Relaxed point defects in Li3Ga6N7 (R-3m)

Each is one defect in a periodic cell, named by the atoms that it adds and removes. Nearby atoms may have rearranged, and its site needn't be the most stable one. Unless it was free, the lattice is the bulk crystal's, which may come from another functional.

Ga in place of one N atom (Ga43Li21N48, charge +2), loosely relaxed in r2SCAN:
112
Lattice="-6.4768 -5.609 0 1.6192 -8.4136 0 -3.2384 -1.8697 18.4549" pbc="T T T"
Li -4.842 -10.289 0.459
Li -1.602 -10.27 0.467
Li -3.211 -7.478 0.456
Li 0.016 -7.474 0.458
Li -4.838 -4.673 0.456
Li -1.588 -4.668 0.463
Li 0.022 -1.867 0.455
Ga -3.214 -11.216 2.013
Ga -4.817 -8.427 1.993
Ga -1.583 -8.404 2.04
Ga -6.461 -5.604 2.012
Ga -3.195 -5.616 1.994
Ga 0.026 -5.624 2.035
Ga -1.601 -2.8 2.013
N -4.835 -10.29 2.544
N -1.602 -10.277 2.545
N -6.443 -7.485 2.51
N -3.216 -7.474 2.544
N -4.822 -4.679 2.513
N -1.591 -4.666 2.539
N 0.031 -7.483 2.613
Ga -6.308 -7.527 4.491
Ga -4.714 -4.785 4.497
Ga -4.813 -10.357 4.579
Ga -1.604 -10.27 4.576
Ga -3.223 -7.476 4.581
Ga -1.545 -4.613 4.569
Ga -0.012 -7.471 4.742
N -3.202 -11.313 5.073
N -4.777 -8.508 5.101
N -1.672 -8.428 5.141
N -3.099 -5.603 5.103
N 0.004 -5.559 5.139
N -1.549 -2.725 5.054
Ga -6.396 -5.637 6.1
Ga -3.306 -11.21 7.089
Ga -4.867 -8.368 7.1
Ga -3.245 -5.583 7.105
Ga -1.652 -2.73 7.059
Ga -6.518 -11.198 7.154
Ga -1.659 -8.4 7.156
N -6.526 -7.226 7.481
N -5.093 -4.743 7.491
N -1.687 -10.296 7.716
N -4.905 -10.224 7.743
N -3.272 -7.432 7.737
N -1.66 -4.579 7.729
N -0.134 -7.413 7.96
Ga -6.608 -5.534 8.58
Li -6.651 -9.508 9.239
Li -3.369 -9.333 9.247
Li -1.642 -6.553 9.233
Li -3.037 -3.648 9.213
Li -4.924 -11.483 9.326
Li -0.676 -9.537 9.304
Li -4.346 -6.803 9.315
N -6.497 -5.588 10.539
N -6.482 -11.15 10.724
N -3.3 -11.175 10.711
N -4.848 -8.372 10.708
N -3.248 -5.617 10.693
N -1.68 -2.781 10.677
N -1.651 -8.425 10.753
Ga -6.509 -7.491 11.235
Ga -4.847 -4.633 11.241
Ga -6.527 -13.036 11.256
Ga -1.656 -4.655 11.316
Ga -1.686 -10.287 11.382
Ga -4.887 -10.207 11.392
Ga -3.231 -7.47 11.385
N -6.47 -13.077 13.28
N -8.109 -10.266 13.328
N -6.489 -7.448 13.269
N -4.882 -4.667 13.274
N -4.87 -10.254 13.368
N -1.633 -10.281 13.362
N -3.239 -7.459 13.366
Ga -6.487 -11.212 13.84
Ga -8.088 -8.398 13.843
Ga -1.607 -8.402 13.847
Ga -6.483 -5.596 13.843
Ga -3.253 -5.583 13.845
Ga -3.255 -11.221 13.854
Ga -4.872 -8.38 13.855
N -6.466 -11.216 15.869
N -3.229 -11.216 15.875
N -8.077 -8.405 15.871
N -4.85 -8.401 15.875
N -1.602 -8.406 15.873
N -6.464 -5.602 15.866
N -3.231 -5.596 15.873
Ga -6.463 -13.08 16.408
Ga -8.083 -10.276 16.398
Ga -4.849 -10.274 16.4
Ga -1.608 -10.277 16.396
Ga -6.465 -7.465 16.41
Ga -3.226 -7.469 16.398
Ga -4.85 -4.667 16.412
Li -8.079 -14.02 17.952
Li -6.457 -11.215 17.956
Li -3.223 -11.212 17.955
Li -8.078 -8.41 17.955
Li -4.836 -8.407 17.953
Li -6.457 -5.602 17.967
Li -3.22 -5.606 17.956
N -6.457 -13.084 18.433
N -8.073 -10.282 18.427
N -4.837 -10.276 18.44
N -9.699 -7.474 18.435
N -6.454 -7.474 18.43
N -3.218 -7.479 18.439
N -4.841 -4.668 18.434

Ga in place of one N atom (Ga43Li21N48, charge +4), loosely relaxed in r2SCAN:
112
Lattice="-6.4768 -5.609 0 1.6192 -8.4136 0 -3.2384 -1.8697 18.4549" pbc="T T T"
Li -4.859 -10.272 0.436
Li -1.621 -10.271 0.439
Li -3.238 -7.466 0.436
Li -0.005 -7.467 0.434
Li -4.858 -4.663 0.44
Li -1.619 -4.665 0.443
Li -0.002 -1.862 0.439
Ga -3.244 -11.198 1.982
Ga -4.847 -8.406 1.979
Ga -1.629 -8.413 1.982
Ga -6.48 -5.599 1.985
Ga -3.231 -5.607 1.985
Ga 0.003 -5.589 1.98
Ga -1.632 -2.797 1.983
N -4.862 -10.268 2.55
N -1.625 -10.274 2.552
N -6.48 -7.465 2.558
N -3.24 -7.468 2.552
N -0.003 -7.469 2.562
N -4.865 -4.664 2.559
N -1.62 -4.663 2.553
Ga -4.846 -10.283 4.546
Ga -6.476 -7.613 4.504
Ga -0.144 -7.389 4.507
Ga -4.734 -4.587 4.504
Ga -1.619 -10.258 4.55
Ga -3.263 -7.467 4.551
Ga -1.611 -4.657 4.553
N -3.238 -11.199 5.117
N -4.861 -8.415 5.115
N -1.641 -8.409 5.113
N -3.23 -5.592 5.101
N 0.01 -5.582 5.109
N -1.625 -2.789 5.107
Ga -6.475 -5.604 6.305
Ga -6.465 -11.198 7.119
Ga -3.272 -11.202 7.135
Ga -4.832 -8.381 7.131
Ga -1.612 -8.435 7.13
Ga -3.234 -5.609 7.112
Ga -1.632 -2.788 7.119
N -6.31 -13.176 7.521
N -6.479 -7.268 7.53
N -5.036 -4.764 7.523
N -1.644 -10.303 7.724
N -4.88 -10.238 7.733
N -3.202 -7.459 7.716
N -1.624 -4.659 7.718
Ga -6.476 -5.598 8.71
Li -0.596 -9.674 9.343
Li -6.494 -9.462 9.311
Li -3.229 -9.357 9.313
Li -4.264 -6.882 9.338
Li -1.697 -6.378 9.292
Li -3.039 -3.741 9.296
Li -4.846 -11.459 9.354
N -6.476 -5.595 10.61
N -6.457 -11.173 10.682
N -3.265 -11.183 10.707
N -4.831 -8.388 10.698
N -1.621 -8.433 10.706
N -3.216 -5.621 10.677
N -1.651 -2.791 10.683
Ga -6.524 -13.04 11.28
Ga -6.484 -7.515 11.282
Ga -1.617 -4.657 11.335
Ga -4.808 -4.634 11.277
Ga -1.659 -10.291 11.4
Ga -4.858 -10.223 11.404
Ga -3.202 -7.484 11.395
N -6.467 -13.078 13.286
N -8.097 -10.269 13.327
N -6.48 -7.452 13.287
N -4.869 -4.669 13.285
N -4.865 -10.26 13.367
N -1.626 -10.279 13.366
N -3.23 -7.464 13.362
Ga -6.482 -11.215 13.85
Ga -8.084 -8.402 13.849
Ga -6.476 -5.596 13.847
Ga -3.242 -5.587 13.848
Ga -3.248 -11.221 13.859
Ga -4.864 -8.385 13.86
Ga -1.602 -8.403 13.857
N -6.478 -11.213 15.876
N -3.238 -11.213 15.882
N -8.089 -8.402 15.877
N -4.86 -8.397 15.881
N -1.612 -8.402 15.88
N -6.474 -5.597 15.873
N -3.24 -5.593 15.875
Ga -6.474 -13.076 16.399
Ga -8.097 -10.271 16.389
Ga -4.861 -10.27 16.385
Ga -1.619 -10.273 16.383
Ga -6.479 -7.461 16.4
Ga -3.237 -7.463 16.385
Ga -4.86 -4.664 16.4
Li -8.096 -14.014 17.946
Li -6.477 -11.206 17.947
Li -3.239 -11.207 17.946
Li -8.097 -8.402 17.949
Li -4.858 -8.4 17.945
Li -3.239 -5.599 17.948
Li -6.475 -5.597 17.956
N -6.477 -13.078 18.443
N -8.097 -10.271 18.439
N -4.858 -10.271 18.439
N -1.621 -10.273 18.449
N -6.479 -7.465 18.444
N -3.238 -7.469 18.439
N -4.858 -4.663 18.443

Ga in place of one N atom (Ga43Li21N48, charge -2), loosely relaxed in r2SCAN:
112
Lattice="-6.4768 -5.609 0 1.6192 -8.4136 0 -3.2384 -1.8697 18.4549" pbc="T T T"
N -4.843 -13.984 0.043
N -1.607 -8.423 0.044
N -0.028 -5.595 0.045
N -3.272 -11.176 0.115
N -4.858 -8.401 0.063
N -3.243 -5.635 0.116
N -1.58 -2.772 0.115
Li -4.878 -10.263 0.53
Li -1.609 -10.303 0.485
Li -3.236 -7.481 0.53
Li -0.002 -7.463 0.5
Li -1.651 -4.651 0.499
Li -4.834 -4.633 0.491
Li 0.015 -1.843 0.53
Ga -6.46 -5.575 2.049
Ga -3.249 -11.191 2.079
Ga -4.856 -8.401 2.08
Ga -1.61 -8.425 2.053
Ga -3.244 -5.61 2.079
Ga -0.023 -5.593 2.056
Ga -1.604 -2.784 2.079
N -4.888 -10.265 2.627
N -1.617 -10.273 2.629
N -3.228 -7.491 2.626
N -0.001 -7.467 2.596
N -6.458 -7.438 2.624
N -4.859 -4.651 2.626
N -1.628 -4.659 2.625
Ga -4.867 -10.27 4.642
Ga -1.616 -10.266 4.64
Ga -6.468 -7.451 4.637
Ga -3.236 -7.472 4.64
Ga 0.003 -7.469 4.621
Ga -4.866 -4.657 4.634
Ga -1.62 -4.66 4.634
N -3.237 -11.202 5.14
N -4.856 -8.402 5.146
N -1.61 -8.398 5.144
N -3.242 -5.596 5.132
N -0.003 -5.607 5.136
N -1.607 -2.789 5.132
N -6.478 -5.59 5.157
Ga -6.483 -11.229 7.155
Ga -3.228 -11.206 7.168
Ga -4.857 -8.411 7.171
Ga -1.618 -8.397 7.17
Ga -6.476 -5.598 7.209
Ga -3.246 -5.586 7.153
Ga -1.597 -2.793 7.154
N -4.865 -10.283 7.719
N -1.607 -10.271 7.717
N -6.471 -7.47 7.744
N -3.244 -7.458 7.72
N -4.857 -4.655 7.74
N -1.62 -4.662 7.703
N -6.484 -13.079 7.754
Li -4.842 -11.912 9.217
Li -6.453 -9.478 9.198
Li -0.207 -9.438 9.218
Li -4.672 -6.661 9.221
Li -1.749 -6.491 9.193
Li -3.127 -3.651 9.194
Li -3.233 -9.345 9.293
N -3.235 -11.167 10.612
N -6.457 -11.147 10.602
N -4.823 -8.429 10.613
N -1.656 -8.425 10.611
N -3.191 -5.645 10.602
N -1.681 -2.815 10.6
N -6.473 -5.601 11.019
Ga -6.58 -13.006 11.176
Ga -6.491 -7.595 11.178
Ga -4.745 -4.609 11.178
Ga -4.845 -10.272 11.309
Ga -1.629 -10.261 11.306
Ga -3.247 -7.483 11.306
Ga -1.619 -4.665 11.282
N -6.625 -12.989 13.125
N -6.485 -7.639 13.129
N -4.707 -4.582 13.13
Ga -6.476 -5.601 13.186
N -8.095 -10.273 13.296
N -4.837 -10.309 13.323
N -1.601 -10.237 13.32
N -3.285 -7.474 13.32
Ga -6.483 -11.224 13.848
Ga -8.083 -8.406 13.846
Ga -3.243 -5.59 13.846
Ga -3.199 -11.229 13.86
Ga -4.896 -8.428 13.858
Ga -1.62 -8.362 13.854
Ga -6.474 -5.591 15.46
N -6.503 -11.129 15.9
N -3.133 -11.129 15.906
N -8.15 -8.469 15.901
N -4.853 -8.524 15.904
N -1.72 -8.34 15.901
N -3.161 -5.614 15.902
Ga -4.82 -10.351 16.399
Ga -8.098 -10.272 16.434
Ga -1.562 -10.187 16.398
Ga -6.488 -7.571 16.449
Ga -3.332 -7.457 16.396
Ga -6.566 -13.016 16.46
Ga -4.766 -4.599 16.454
Li -6.473 -5.6 17.911
Li -8.123 -13.979 17.993
Li -6.473 -11.194 18.007
Li -3.199 -11.193 17.992
Li -8.102 -8.4 18.003
Li -4.873 -8.432 17.988
Li -3.236 -5.603 18.003

Ga in place of one N atom (Ga43Li21N48, charge -4), loosely relaxed in r2SCAN:
112
Lattice="-6.4768 -5.609 0 1.6192 -8.4136 0 -3.2384 -1.8697 18.4549" pbc="T T T"
N -1.697 -8.405 -0.001
N -1.669 -2.868 -0.002
Li -4.845 -10.287 0.527
Li -1.63 -10.292 0.538
Li -3.238 -7.502 0.53
Li -1.62 -4.681 0.514
Li -4.673 -4.597 0.548
Li -0.166 -7.38 0.552
Li -0.013 -2.07 0.564
Ga -3.252 -11.25 2.074
Ga -4.865 -8.408 2.076
Ga -1.601 -8.425 2.075
Ga -3.237 -5.63 2.076
Ga 0.016 -5.617 2.075
Ga -1.629 -2.809 2.079
Ga -6.475 -5.619 2.175
N -4.848 -10.288 2.64
N -1.631 -10.288 2.637
N -3.239 -7.498 2.636
N -1.616 -4.686 2.633
N -6.486 -7.553 2.73
N -0.055 -7.449 2.733
N -4.794 -4.664 2.735
Ga -4.853 -10.289 4.646
Ga -1.624 -10.288 4.644
Ga -3.237 -7.49 4.646
Ga -1.619 -4.682 4.637
Ga -6.481 -7.507 4.683
Ga -0.013 -7.472 4.685
Ga -4.839 -4.679 4.686
N -3.236 -11.217 5.212
N -4.844 -8.428 5.213
N -1.626 -8.428 5.215
N -6.476 -5.621 5.208
N -3.219 -5.631 5.215
N 0.005 -5.598 5.214
N -1.637 -2.821 5.212
Ga -6.471 -11.221 7.209
Ga -3.234 -11.223 7.208
Ga -4.848 -8.427 7.209
Ga -1.623 -8.432 7.21
Ga -6.472 -5.62 7.205
Ga -3.225 -5.628 7.209
Ga -1.625 -2.823 7.208
N -6.48 -13.096 7.783
N -4.855 -10.292 7.805
N -1.618 -10.295 7.811
N -6.48 -7.493 7.782
N -3.237 -7.49 7.808
N -4.851 -4.683 7.782
N -1.617 -4.685 7.808
Li -4.861 -12.156 9.22
Li -6.481 -9.354 9.22
Li -3.25 -9.354 9.226
Li -1.61 -6.553 9.224
Li -4.851 -6.55 9.217
Li -3.232 -3.754 9.223
Li -1.618 -0.942 9.222
N -6.477 -11.226 10.636
N -4.857 -8.419 10.635
N -6.476 -5.616 10.633
N -3.24 -5.616 10.638
N -3.243 -11.226 10.661
N -1.615 -8.417 10.662
N -1.614 -2.815 10.662
Ga -6.471 -13.088 11.238
Ga -4.87 -10.282 11.234
Ga -1.622 -10.289 11.24
Ga -6.472 -7.479 11.234
Ga -3.246 -7.48 11.236
Ga -4.861 -4.686 11.236
Ga -1.623 -4.689 11.236
N -6.454 -13.09 13.233
N -8.099 -10.312 13.23
N -4.876 -10.278 13.228
N -1.619 -10.29 13.235
N -6.467 -7.482 13.228
N -3.249 -7.48 13.231
N -4.858 -4.692 13.231
Ga -6.476 -11.228 13.806
Ga -3.256 -11.231 13.756
Ga -8.08 -8.437 13.757
Ga -4.855 -8.418 13.799
Ga -1.612 -8.403 13.759
Ga -6.468 -5.623 13.801
Ga -3.24 -5.62 13.8
N -3.3 -11.247 15.706
N -8.037 -8.46 15.708
N -1.608 -8.356 15.71
N -6.478 -11.224 15.811
N -4.855 -8.411 15.807
N -6.464 -5.622 15.806
N -3.246 -5.621 15.805
Ga -1.618 -10.292 16.262
Ga -6.467 -13.103 16.363
Ga -8.109 -10.29 16.367
Ga -4.856 -10.28 16.363
Ga -6.493 -7.485 16.365
Ga -3.228 -7.503 16.366
Ga -4.844 -4.66 16.367
Li -8.085 -13.833 17.89
Li -3.421 -11.312 17.897
Li -6.472 -11.227 17.925
Li -7.927 -8.525 17.897
Li -4.856 -8.412 17.914
Li -6.465 -5.62 17.905
Li -3.249 -5.616 17.911
N -6.427 -13.039 18.444
N -6.397 -7.503 18.443
N -3.265 -7.413 18.446
N -8.067 -10.363 18.452
Ga -3.238 -1.876 18.451

Ga in place of one N atom (Ga43Li21N48, charge +3, atomic moments summing to 0.7 μB), loosely relaxed in r2SCAN:
112
Lattice="-6.4768 -5.609 0 1.6192 -8.4136 0 -3.2384 -1.8697 18.4549" pbc="T T T"
Li -4.856 -10.276 0.45
Li -3.234 -7.467 0.448
Li -0.004 -7.467 0.448
Li 0.003 -1.861 0.448
Li -1.618 -10.27 0.454
Li -4.855 -4.666 0.45
Li -1.613 -4.662 0.455
Ga -3.236 -11.207 2
Ga -4.844 -8.41 1.989
Ga -1.619 -8.406 2.004
Ga -6.48 -5.597 1.996
Ga -3.225 -5.606 1.993
Ga 0.005 -5.599 2.001
Ga -1.623 -2.793 1.999
N -4.856 -10.275 2.544
N -1.622 -10.273 2.548
N -6.471 -7.467 2.541
N -3.238 -7.466 2.545
N -4.856 -4.669 2.541
N -1.615 -4.658 2.543
N -0.002 -7.468 2.569
Ga -6.399 -7.54 4.518
Ga -4.759 -4.703 4.519
Ga -4.835 -10.312 4.559
Ga -1.622 -10.268 4.563
Ga -3.248 -7.468 4.562
Ga -0.076 -7.434 4.586
Ga -1.586 -4.627 4.557
N -3.231 -11.263 5.096
N -4.824 -8.455 5.111
N -1.666 -8.418 5.115
N -3.17 -5.595 5.101
N -0.001 -5.563 5.11
N -1.59 -2.749 5.088
Ga -6.515 -5.578 6.257
Ga -6.478 -11.191 7.115
Ga -3.284 -11.208 7.113
Ga -4.841 -8.373 7.115
Ga -1.627 -8.427 7.126
Ga -3.241 -5.601 7.1
Ga -1.637 -2.772 7.096
N -6.496 -7.26 7.527
N -5.054 -4.754 7.525
N -6.37 -13.144 7.63
N -1.659 -10.303 7.721
N -4.886 -10.23 7.737
N -3.217 -7.449 7.73
N -1.635 -4.638 7.729
Ga -6.495 -5.592 8.681
Li -1.694 -6.398 9.248
Li -4.859 -11.473 9.332
Li -0.605 -9.65 9.321
Li -6.527 -9.473 9.268
Li -3.25 -9.35 9.277
Li -4.285 -6.87 9.329
Li -3.043 -3.721 9.259
N -6.477 -5.597 10.597
N -6.461 -11.171 10.69
N -3.271 -11.184 10.709
N -4.832 -8.384 10.704
N -1.626 -8.436 10.717
N -3.219 -5.622 10.68
N -1.656 -2.789 10.683
Ga -6.523 -13.042 11.269
Ga -6.488 -7.511 11.272
Ga -1.623 -4.657 11.325
Ga -4.816 -4.637 11.268
Ga -1.664 -10.292 11.393
Ga -4.864 -10.222 11.395
Ga -3.205 -7.482 11.389
N -6.468 -13.078 13.283
N -8.099 -10.269 13.325
N -6.482 -7.452 13.285
N -4.871 -4.669 13.282
N -4.866 -10.259 13.364
N -1.628 -10.28 13.365
N -3.231 -7.464 13.362
Ga -6.482 -11.215 13.848
Ga -8.086 -8.402 13.85
Ga -6.478 -5.596 13.848
Ga -3.244 -5.587 13.849
Ga -3.25 -11.222 13.86
Ga -4.864 -8.385 13.86
Ga -1.602 -8.404 13.858
N -6.476 -11.213 15.873
N -3.238 -11.213 15.879
N -8.087 -8.402 15.875
N -4.858 -8.398 15.878
N -1.61 -8.402 15.878
N -6.473 -5.597 15.87
N -3.238 -5.593 15.873
Ga -6.473 -13.077 16.407
Ga -8.094 -10.272 16.398
Ga -4.86 -10.27 16.396
Ga -1.618 -10.273 16.393
Ga -6.477 -7.461 16.407
Ga -3.236 -7.464 16.395
Ga -4.858 -4.664 16.408
Li -8.094 -14.014 17.951
Li -6.474 -11.208 17.953
Li -3.238 -11.206 17.952
Li -8.094 -8.403 17.953
Li -4.854 -8.4 17.95
Li -6.472 -5.597 17.963
Li -3.235 -5.6 17.954
N -6.473 -13.079 18.439
N -8.093 -10.273 18.434
N -4.856 -10.272 18.437
N -1.619 -10.273 18.441
N -6.474 -7.466 18.437
N -3.235 -7.469 18.436
N -4.855 -4.662 18.439

Ga in place of one N atom (Ga43Li21N48, charge -1, atomic moments summing to 0.7 μB), loosely relaxed in r2SCAN:
112
Lattice="-6.4768 -5.609 0 1.6192 -8.4136 0 -3.2384 -1.8697 18.4549" pbc="T T T"
N -4.844 -13.986 0.037
N -1.608 -8.421 0.038
N -0.026 -5.596 0.039
N -3.265 -11.182 0.078
N -4.859 -8.401 0.058
N -3.243 -5.627 0.079
N -1.589 -2.777 0.078
Li -4.874 -10.264 0.524
Li -1.61 -10.3 0.483
Li -3.237 -7.478 0.524
Li -0.002 -7.464 0.505
Li -1.65 -4.653 0.489
Li -4.836 -4.637 0.483
Li 0.01 -1.847 0.523
Ga -6.463 -5.578 2.048
Ga -3.246 -11.196 2.067
Ga -4.857 -8.401 2.077
Ga -1.612 -8.421 2.053
Ga -3.243 -5.607 2.067
Ga -0.02 -5.594 2.055
Ga -1.609 -2.787 2.068
N -4.88 -10.268 2.61
N -1.619 -10.275 2.61
N -3.231 -7.481 2.609
N -0.002 -7.467 2.588
N -6.467 -7.445 2.606
N -4.857 -4.652 2.606
N -1.628 -4.658 2.604
Ga -4.863 -10.271 4.633
Ga -1.618 -10.268 4.632
Ga -6.471 -7.454 4.628
Ga -3.236 -7.47 4.632
Ga 0.003 -7.47 4.617
Ga -4.864 -4.659 4.626
Ga -1.62 -4.659 4.623
N -3.236 -11.205 5.133
N -4.856 -8.403 5.134
N -1.612 -8.399 5.134
N -6.476 -5.593 5.146
N -3.24 -5.596 5.123
N -0.003 -5.605 5.125
N -1.61 -2.79 5.124
Ga -6.483 -11.227 7.146
Ga -3.246 -5.585 7.144
Ga -1.597 -2.793 7.146
Ga -3.227 -11.206 7.163
Ga -4.858 -8.411 7.163
Ga -1.619 -8.397 7.162
Ga -6.475 -5.598 7.201
N -4.865 -10.282 7.723
N -1.607 -10.27 7.723
N -6.471 -7.469 7.746
N -3.244 -7.458 7.722
N -4.857 -4.655 7.745
N -1.62 -4.662 7.709
N -6.483 -13.078 7.754
Li -4.842 -11.913 9.196
Li -6.457 -9.479 9.181
Li -0.205 -9.435 9.197
Li -4.673 -6.66 9.199
Li -1.75 -6.486 9.176
Li -3.123 -3.65 9.179
Li -3.234 -9.343 9.276
N -6.459 -11.153 10.632
N -3.232 -11.17 10.642
N -4.828 -8.427 10.644
N -1.653 -8.417 10.645
N -3.196 -5.639 10.631
N -1.675 -2.811 10.627
N -6.473 -5.6 11.038
Ga -6.586 -13.001 11.189
Ga -6.491 -7.602 11.188
Ga -4.738 -4.602 11.189
Ga -4.845 -10.273 11.319
Ga -1.627 -10.257 11.317
Ga -3.25 -7.479 11.317
Ga -1.62 -4.663 11.287
Ga -6.474 -5.603 13.098
N -6.583 -13.01 13.195
N -6.482 -7.596 13.193
N -4.747 -4.601 13.195
N -8.097 -10.273 13.303
N -4.843 -10.299 13.331
N -1.605 -10.245 13.33
N -3.273 -7.471 13.33
Ga -6.481 -11.208 13.866
Ga -3.21 -11.214 13.877
Ga -8.094 -8.411 13.864
Ga -4.878 -8.425 13.877
Ga -1.626 -8.376 13.872
Ga -3.234 -5.597 13.863
Ga -6.472 -5.596 15.48
N -6.502 -11.119 15.904
N -3.138 -11.125 15.909
N -8.158 -8.473 15.903
N -4.844 -8.524 15.907
N -1.723 -8.349 15.904
N -3.153 -5.62 15.903
Ga -6.595 -12.997 16.446
Ga -4.821 -10.347 16.418
Ga -1.567 -10.192 16.417
Ga -6.488 -7.608 16.437
Ga -3.326 -7.46 16.415
Ga -4.733 -4.585 16.44
Ga -8.098 -10.272 16.453
Li -6.474 -5.598 17.896
Li -8.123 -13.982 17.997
Li -6.472 -11.192 18.011
Li -3.202 -11.191 17.996
Li -8.107 -8.402 18.008
Li -4.869 -8.433 17.993
Li -3.236 -5.606 18.007

Ga in place of one Li atom (Ga43Li20N49, charge +2), relaxed in r2SCAN:
112
Lattice="-6.4768 -5.609 0 1.6192 -8.4136 0 -3.2384 -1.8697 18.4549" pbc="T T T"
Li -4.861 -10.282 0.476
Li -1.619 -10.283 0.476
Li -3.24 -7.483 0.477
Li 0.001 -7.479 0.469
Li -4.858 -4.674 0.476
Li -1.621 -4.673 0.478
Li 0.002 -1.868 0.476
Ga -3.241 -11.217 2.031
Ga -4.857 -8.415 2.039
Ga -1.613 -8.413 2.032
Ga -6.479 -5.606 2.03
Ga -3.238 -5.615 2.033
Ga -0.002 -5.614 2.032
Ga -1.616 -2.802 2.032
N -4.866 -10.286 2.564
N -1.622 -10.282 2.558
N -6.478 -7.471 2.565
N -3.234 -7.482 2.566
N -0.001 -7.478 2.581
N -4.858 -4.674 2.557
N -1.622 -4.672 2.559
Ga -4.874 -10.282 4.599
Ga -1.621 -10.284 4.581
Ga -6.469 -7.464 4.599
Ga -3.23 -7.492 4.6
Ga 0.002 -7.477 4.63
Ga -4.853 -4.672 4.579
Ga -1.622 -4.671 4.582
N -3.24 -11.218 5.105
N -4.855 -8.415 5.104
N -1.611 -8.434 5.148
N -6.456 -5.596 5.146
N -3.235 -5.614 5.107
N -0.018 -5.603 5.146
N -1.615 -2.801 5.105
Ga -3.277 -11.204 7.097
Ga -4.853 -8.418 7.12
Ga -3.23 -5.656 7.101
Ga -1.58 -2.781 7.098
Ga -6.489 -11.219 7.171
Ga -1.61 -8.433 7.175
Ga -6.461 -5.6 7.172
N -4.874 -10.279 7.731
N -6.463 -7.469 7.732
N -3.235 -7.497 7.735
N -6.476 -13.088 7.757
N -1.625 -10.375 7.796
N -4.778 -4.632 7.8
N -1.693 -4.629 7.793
Li -6.427 -14.875 9.237
Li -4.943 -12.147 9.233
Li -6.392 -9.343 9.206
Li -3.289 -9.281 9.207
Li -4.893 -6.624 9.202
Li -1.577 -6.617 9.234
Ga -3.237 -3.734 9.227
N -3.163 -11.263 10.649
N -3.233 -5.518 10.644
N -1.701 -2.848 10.639
N -6.459 -11.22 10.713
N -4.858 -8.412 10.684
N -1.62 -8.394 10.71
N -6.491 -5.619 10.711
Ga -6.48 -13.081 11.325
Ga -4.846 -10.28 11.273
Ga -1.627 -10.234 11.344
Ga -6.493 -7.487 11.269
Ga -3.245 -7.461 11.269
Ga -4.896 -4.698 11.343
Ga -1.581 -4.689 11.345
N -6.478 -13.086 13.342
N -8.094 -10.283 13.337
N -4.841 -10.288 13.298
N -1.624 -10.277 13.337
N -6.498 -7.494 13.295
N -3.245 -7.457 13.295
N -4.864 -4.678 13.336
Ga -6.461 -11.219 13.848
Ga -4.858 -8.413 13.814
Ga -1.627 -8.4 13.847
Ga -6.485 -5.627 13.848
Ga -3.237 -11.222 13.861
Ga -8.101 -8.416 13.863
Ga -3.238 -5.608 13.861
N -6.468 -11.215 15.882
N -3.237 -11.22 15.885
N -8.095 -8.414 15.886
N -4.856 -8.414 15.863
N -1.623 -8.41 15.88
N -6.476 -5.617 15.881
N -3.236 -5.61 15.885
Ga -6.477 -13.086 16.408
Ga -8.093 -10.284 16.415
Ga -4.855 -10.277 16.415
Ga -1.621 -10.278 16.413
Ga -6.475 -7.482 16.416
Ga -3.244 -7.478 16.415
Ga -4.861 -4.676 16.414
Li -8.095 -14.019 17.97
Li -6.473 -11.219 17.972
Li -3.237 -11.22 17.969
Li -8.096 -8.414 17.971
Li -4.858 -8.413 17.977
Li -6.479 -5.611 17.972
Li -3.239 -5.609 17.971
N -6.477 -13.087 18.449
N -1.62 -10.281 18.45
N -8.095 -10.284 18.452
N -4.855 -10.281 18.45
N -6.476 -7.481 18.451
N -3.241 -7.48 18.451
N -4.858 -4.674 18.45
